Relaxed point defects in BeCdSn2P4 (I-4)

Each is one defect in a periodic cell, named by the atoms that it adds and removes. Nearby atoms may have rearranged, and its site needn't be the most stable one. Unless it was free, the lattice is the bulk crystal's, which may come from another functional.

Cd in place of one P atom (Be6Cd7P23Sn12, charge +2, atomic moments summing to 0.6 μB), loosely relaxed in r2SCAN:
48
Lattice="2.8192 -8.4576 -5.6734 2.8192 8.4576 -5.6734 8.4576 -2.8192 5.6734" pbc="T T T"
Sn 8.407 0.005 -8.463
Cd 5.739 -2.789 -8.421
P 4.079 -1.514 -6.973
P 9.73 -1.499 -6.971
P 7.177 1.564 -6.959
P 4.028 4.079 -7.004
P 7.304 -4.18 -6.944
Be 2.846 -8.387 -5.652
Sn 5.635 -5.634 -5.701
Be 2.829 -2.801 -5.683
Be 8.502 -2.813 -5.677
Sn 5.608 0.032 -5.695
Sn 5.538 5.578 -5.662
P 7.14 -7.218 -4.368
P 4.108 -4.073 -4.409
P 9.782 -4.037 -4.375
P 7.115 -1.571 -4.412
P 12.81 -1.52 -4.385
P 4.077 1.581 -4.415
P 9.764 1.635 -4.416
P 7.172 4.094 -4.393
P 4.098 7.224 -4.379
Cd 8.633 -0.123 -3.086
Cd 2.827 -5.612 -2.852
Cd 8.491 -5.626 -2.884
Cd 2.787 0.051 -2.875
Sn 5.681 2.73 -2.88
Sn 5.627 -2.853 -2.848
Sn 11.301 -2.773 -2.834
P 10.016 -6.88 -1.305
P 6.888 -4.382 -1.338
P 4.268 -1.363 -1.345
P 9.976 -1.243 -1.277
P 1.252 1.312 -1.314
P 10.093 4.469 -1.343
Cd 6.916 0.939 -0.907
Sn 8.451 -2.875 -0.055
Sn 8.476 -8.425 -0.017
Be 5.617 -5.611 -0.017
Be 11.253 0.043 0.003
Sn 8.658 2.974 0.077
Be 5.15 -0.481 0.361
P 6.993 -1.16 1.175
P 10.001 -4.366 1.274
P 10.08 1.306 1.356
Sn 8.475 -5.601 2.831
Cd 5.609 -2.787 2.815
Sn 8.485 0.077 2.857

Cd in place of one P atom (Be6Cd7P23Sn12, charge -2, atomic moments summing to 0.5 μB), loosely relaxed in r2SCAN:
48
Lattice="2.8192 -8.4576 -5.6734 2.8192 8.4576 -5.6734 8.4576 -2.8192 5.6734" pbc="T T T"
Cd 5.739 -2.835 -8.466
P 7.35 -4.204 -7.034
P 4.052 -1.522 -7.014
P 7.189 1.535 -6.978
P 3.958 4.017 -6.989
P 9.706 -1.523 -6.942
Be 8.466 -2.847 -5.697
Sn 5.559 0.039 -5.718
Be 2.856 -8.42 -5.636
Sn 5.737 -5.614 -5.582
Be 2.827 -2.779 -5.646
P 7.084 -1.59 -4.473
P 4.007 1.622 -4.5
P 7.168 4.211 -4.538
P 9.775 -4.032 -4.385
P 12.807 -1.528 -4.372
P 9.744 1.666 -4.434
P 4.127 7.214 -4.387
P 7.301 -7.285 -4.318
P 4.068 -3.992 -4.348
Cd 8.535 -0.09 -3.112
Sn 5.768 2.767 -3.096
Sn 5.659 -8.452 -2.839
Cd 2.814 -5.598 -2.836
Cd 8.513 -5.604 -2.848
Sn 5.61 -2.768 -2.808
Sn 11.232 -2.757 -2.833
Cd 2.844 0.097 -2.832
Sn 11.282 2.839 -2.806
Cd 8.419 5.505 -2.717
P 10.053 -6.89 -1.28
P 6.896 -4.344 -1.345
P 9.883 -1.235 -1.306
P 4.479 -1.132 -1.285
Cd 6.634 1.013 -1.204
P 1.303 1.318 -1.225
P 10.09 4.359 -1.21
Sn 2.77 -2.776 -0.195
Be 5.606 -5.563 -0.065
Sn 8.468 -8.424 -0.016
Be 11.137 0.022 -0.017
Sn 8.462 2.775 -0.027
Sn 8.434 -2.849 0.082
Be 5.534 -0.365 0.356
P 10.059 -4.397 1.353
P 10.031 1.28 1.369
P 6.94 -1.375 1.518
Sn 8.515 0.008 2.893

Cd in place of one Sn atom (Be6Cd7P24Sn11, charge -2), relaxed in r2SCAN:
48
Lattice="2.8192 -8.4576 -5.6734 2.8192 8.4576 -5.6734 8.4576 -2.8192 5.6734" pbc="T T T"
Be 5.631 0.001 -11.32
Cd 5.607 -2.798 -8.492
P 7.208 -4.098 -6.974
P 4.039 -1.581 -6.96
P 9.697 -1.55 -6.974
P 7.245 1.561 -6.952
P 4.084 4.111 -6.964
Sn 5.64 -5.626 -5.681
Cd 5.634 -0.01 -5.681
Sn 11.257 -0.044 -5.657
Be 8.453 -2.839 -5.636
Be 2.813 2.835 -5.635
P 7.178 -7.211 -4.406
P 4.102 -4.072 -4.391
P 9.752 -4.087 -4.394
P 7.201 -1.599 -4.399
P 4.076 1.6 -4.409
P 9.753 1.558 -4.374
P 7.174 4.072 -4.381
P 4.127 7.21 -4.366
P 12.8 -1.579 -4.341
Sn 5.7 -2.817 -2.878
Cd 8.446 -0.053 -2.868
Cd 2.852 0.042 -2.869
Sn 5.574 2.809 -2.879
Sn 5.631 -8.4 -2.804
Cd 2.871 -5.655 -2.812
Cd 8.453 -5.643 -2.848
Sn 11.288 -2.884 -2.794
P 9.986 -6.967 -1.29
P 6.918 -4.343 -1.282
P 4.402 -1.298 -1.328
P 10.048 -1.274 -1.298
P 1.253 1.276 -1.288
P 6.89 1.29 -1.344
P 10.022 4.348 -1.297
Be 11.259 -5.654 -0.037
Be 5.662 -5.632 -0.022
Sn 2.835 -2.809 -0.004
Sn 8.486 -2.807 -0.016
Be 5.65 0.005 -0.029
Sn 8.434 2.81 -0.017
P 10.001 -4.382 1.293
P 6.937 -1.253 1.281
P 9.973 1.273 1.281
Sn 8.472 -5.64 2.835
Cd 5.636 -2.815 2.828
Sn 8.464 0 2.838

Cd in place of one Sn atom (Be6Cd7P24Sn11, charge -1, atomic moments summing to 0.5 μB), relaxed in r2SCAN:
48
Lattice="2.8192 -8.4576 -5.6734 2.8192 8.4576 -5.6734 8.4576 -2.8192 5.6734" pbc="T T T"
Be 5.635 -0.002 -11.328
Cd 5.632 -2.779 -8.493
P 7.2 -4.096 -6.966
P 9.702 -1.545 -6.973
P 4.09 4.114 -6.968
P 4.02 -1.562 -6.943
P 7.25 1.562 -6.944
Sn 5.638 -5.634 -5.676
Be 8.457 -2.837 -5.65
Cd 5.656 -0.016 -5.7
Sn 11.256 -0.039 -5.658
Be 2.815 2.846 -5.666
P 7.18 -7.208 -4.406
P 4.108 -4.076 -4.386
P 9.736 -4.1 -4.399
P 7.213 -1.611 -4.381
P 4.06 1.59 -4.404
P 9.748 1.554 -4.372
P 7.175 4.079 -4.38
P 4.131 7.217 -4.369
P 12.804 -1.575 -4.349
Sn 5.694 -2.828 -2.862
Cd 2.85 0.024 -2.862
Cd 8.438 -0.037 -2.862
Sn 5.58 2.819 -2.889
Sn 5.638 -8.402 -2.81
Cd 2.866 -5.661 -2.816
Cd 8.451 -5.653 -2.842
Sn 11.275 -2.881 -2.832
P 9.991 -6.967 -1.289
P 6.918 -4.356 -1.282
P 4.403 -1.296 -1.321
P 10.043 -1.294 -1.291
P 1.258 1.275 -1.294
P 6.888 1.301 -1.332
P 10.027 4.35 -1.299
Be 11.254 -5.666 -0.03
Be 5.663 -5.631 -0.017
Sn 2.838 -2.808 -0.004
Sn 8.468 -2.819 -0.01
Be 5.648 0.007 -0.025
Sn 8.44 2.821 -0.026
P 9.996 -4.383 1.295
P 6.939 -1.251 1.278
P 9.98 1.289 1.301
Sn 8.465 -5.643 2.833
Cd 5.639 -2.811 2.827
Sn 8.46 -0.003 2.838

Sn in place of one Be atom (Be5Cd6P24Sn13, charge +2), loosely relaxed in r2SCAN:
48
Lattice="2.8192 -8.4576 -5.6734 2.8192 8.4576 -5.6734 8.4576 -2.8192 5.6734" pbc="T T T"
Cd 5.569 -2.892 -8.44
P 7.243 -4.085 -6.969
P 9.736 -1.535 -6.953
P 4.055 4.101 -6.952
P 4.079 -1.532 -6.949
P 7.217 1.535 -6.94
Be 2.828 -2.816 -5.668
Be 8.46 -2.794 -5.66
Sn 5.648 0.001 -5.671
Sn 5.715 -5.563 -5.62
P 7.186 -7.198 -4.38
P 4.118 -4.059 -4.376
P 9.745 -4.069 -4.396
P 7.174 -1.556 -4.383
P 4.118 1.571 -4.406
P 9.72 1.553 -4.39
P 7.178 4.044 -4.383
P 12.692 -1.4 -4.204
P 4.248 7.043 -4.217
Cd 2.906 -0.074 -2.925
Sn 5.705 -8.402 -2.772
Cd 2.908 -5.56 -2.757
Cd 8.465 -5.623 -2.835
Sn 11.211 -2.864 -2.77
Sn 5.666 -2.815 -2.833
Cd 8.453 -0.011 -2.839
Sn 5.629 2.811 -2.841
P 1.443 1.43 -1.46
P 9.851 4.215 -1.474
P 10.031 -6.915 -1.293
P 6.897 -4.361 -1.297
P 4.386 -1.301 -1.295
P 9.989 -1.288 -1.28
P 6.856 1.247 -1.319
Sn 8.414 -8.401 -0.038
Be 5.653 -5.629 0.008
Sn 2.877 -2.891 -0.041
Sn 8.44 -2.829 -0.005
Sn 0.007 0 -0.007
Be 5.619 -0.009 -0.004
Be 11.26 -0.02 0.002
Sn 8.373 2.752 0.009
P 9.985 -4.389 1.272
P 6.921 -1.251 1.267
P 9.984 1.272 1.266
Cd 5.56 -2.746 2.747
Sn 8.5 -5.708 2.77
Sn 8.411 0.055 2.78

Sn in place of one Be atom (Be5Cd6P24Sn13, charge +1, atomic moments summing to 0.5 μB), loosely relaxed in r2SCAN:
48
Lattice="2.8192 -8.4576 -5.6734 2.8192 8.4576 -5.6734 8.4576 -2.8192 5.6734" pbc="T T T"
Cd 5.577 -2.885 -8.44
P 7.268 -4.067 -6.972
P 7.22 1.533 -6.971
P 4.047 4.096 -6.963
P 4.073 -1.531 -6.949
P 9.751 -1.536 -6.941
Be 2.832 -2.811 -5.665
Be 8.481 -2.784 -5.659
Sn 5.656 0.01 -5.68
Sn 5.711 5.53 -5.694
Sn 5.733 -5.553 -5.638
P 7.182 -7.205 -4.373
P 4.123 -4.061 -4.376
P 9.739 -4.065 -4.394
P 7.182 -1.561 -4.388
P 4.113 1.578 -4.412
P 9.679 1.578 -4.385
P 7.211 4.003 -4.376
P 12.645 -1.392 -4.216
P 4.282 6.999 -4.219
Cd 2.908 -0.068 -2.918
Sn 5.705 -8.437 -2.778
Cd 2.881 -5.577 -2.78
Cd 8.467 -5.626 -2.835
Sn 5.664 -2.81 -2.831
Sn 11.205 -2.847 -2.768
Cd 8.45 -0.007 -2.832
Sn 5.637 2.808 -2.84
P 1.471 1.468 -1.478
P 9.835 4.205 -1.485
P 10.04 -6.906 -1.293
P 6.899 -4.357 -1.295
P 4.384 -1.307 -1.29
P 9.978 -1.288 -1.265
P 6.83 1.223 -1.313
Sn 8.398 -8.375 -0.013
Be 5.649 -5.638 -0.01
Sn 8.433 -2.824 0.015
Sn 0.021 0.001 0.002
Be 5.609 -0.018 0.004
Be 11.259 -0.01 -0.001
Sn 8.367 2.757 -0.016
P 9.982 -4.394 1.283
P 6.917 -1.24 1.289
P 9.99 1.282 1.253
Sn 8.474 -5.711 2.775
Cd 5.555 -2.753 2.751
Sn 8.433 0.072 2.783

Sn in place of one Cd atom (Be6Cd5P24Sn13, charge +2), loosely relaxed in r2SCAN:
48
Lattice="2.8192 -8.4576 -5.6734 2.8192 8.4576 -5.6734 8.4576 -2.8192 5.6734" pbc="T T T"
Cd 5.644 -2.844 -8.521
P 7.201 -4.105 -6.966
P 4.071 -1.591 -6.96
P 9.705 -1.53 -6.958
P 7.173 1.518 -7.002
P 4.088 4.11 -7.018
Sn 5.678 -5.688 -5.704
Be 8.448 -2.821 -5.666
Sn 5.572 -0.034 -5.653
P 7.207 -7.193 -4.373
P 4.122 -4.096 -4.357
P 9.769 -4.063 -4.403
P 7.152 -1.564 -4.397
P 4.101 1.569 -4.384
P 9.703 1.566 -4.401
P 7.169 4.083 -4.37
P 4.106 7.179 -4.389
P 12.792 -1.554 -4.35
Sn 5.672 -8.484 -2.884
Sn 2.818 -5.642 -2.852
Cd 8.484 -5.613 -2.846
Sn 11.244 -2.862 -2.782
Sn 5.666 -2.791 -2.789
Cd 2.814 0.002 -2.844
Cd 8.442 -0.006 -2.846
Sn 5.638 2.816 -2.831
P 10.032 -6.932 -1.312
P 6.913 -4.353 -1.3
P 4.387 -1.258 -1.296
P 10.008 -1.285 -1.306
P 1.26 1.285 -1.298
P 6.896 1.281 -1.304
P 10.027 4.354 -1.276
Sn 8.426 -8.412 -0.038
Be 11.227 -5.658 0.016
Be 5.623 -5.589 -0.01
Sn 2.865 -2.798 0.011
Sn 8.45 -2.806 0.006
Be 0.039 0.008 0.008
Be 5.659 0.006 0.008
Be 11.273 -0.037 -0.012
Sn 8.459 2.802 -0.012
P 9.987 -4.372 1.288
P 6.929 -1.253 1.297
P 10.008 1.253 1.268
Sn 8.416 -5.597 2.788
Cd 5.65 -2.809 2.842
Sn 8.478 -0.004 2.82

Sn in place of one Cd atom (Be6Cd5P24Sn13, charge +1, atomic moments summing to 0.5 μB), loosely relaxed in r2SCAN:
48
Lattice="2.8192 -8.4576 -5.6734 2.8192 8.4576 -5.6734 8.4576 -2.8192 5.6734" pbc="T T T"
Cd 5.649 -2.835 -8.515
Sn 5.631 2.806 -8.519
P 7.212 -4.108 -6.968
P 9.714 -1.538 -6.952
P 7.198 1.509 -7.001
P 4.043 4.105 -7.04
P 4.07 -1.605 -6.942
Sn 5.667 -5.687 -5.702
Be 8.458 -2.817 -5.674
Sn 5.593 -0.031 -5.658
P 7.2 -7.203 -4.372
P 4.113 -4.09 -4.363
P 9.765 -4.06 -4.398
P 7.172 -1.565 -4.397
P 4.107 1.577 -4.39
P 9.646 1.616 -4.404
P 7.196 4.063 -4.375
P 4.079 7.207 -4.383
P 12.82 -1.617 -4.343
Sn 5.673 -8.5 -2.872
Cd 8.481 -5.621 -2.849
Sn 11.266 -2.875 -2.782
Sn 5.656 -2.787 -2.802
Cd 2.821 0.002 -2.848
Cd 8.451 0.007 -2.846
Sn 5.66 2.813 -2.836
P 10.036 -6.921 -1.319
P 6.906 -4.346 -1.31
P 4.385 -1.264 -1.297
P 10.017 -1.29 -1.314
P 1.253 1.286 -1.31
P 6.896 1.273 -1.29
P 10.026 4.377 -1.276
Sn 8.434 -8.4 0.029
Be 11.221 -5.665 0.017
Be 5.616 -5.577 -0.026
Sn 2.843 -2.813 0.028
Sn 8.451 -2.809 0.002
Be 0.046 0.01 0.006
Be 5.65 0.001 0.007
Be 11.278 -0.035 -0.022
Sn 8.467 2.813 -0.01
P 9.986 -4.376 1.291
P 6.925 -1.252 1.295
P 10.026 1.253 1.262
Sn 8.392 -5.593 2.783
Cd 5.645 -2.806 2.843
Sn 8.471 0.014 2.815
